Relaxed crystal structures

Fe3Ir (P63/mmc), relaxed in PBE:
{"group": "P6_3/mmc", "cell": {"a": 5.16, "c": 4.186}, "sites": [["Ir", "2c", "1/3", "2/3", 0.25], ["Fe", "6h", 0.8341, 0.6682, 0.25]]}
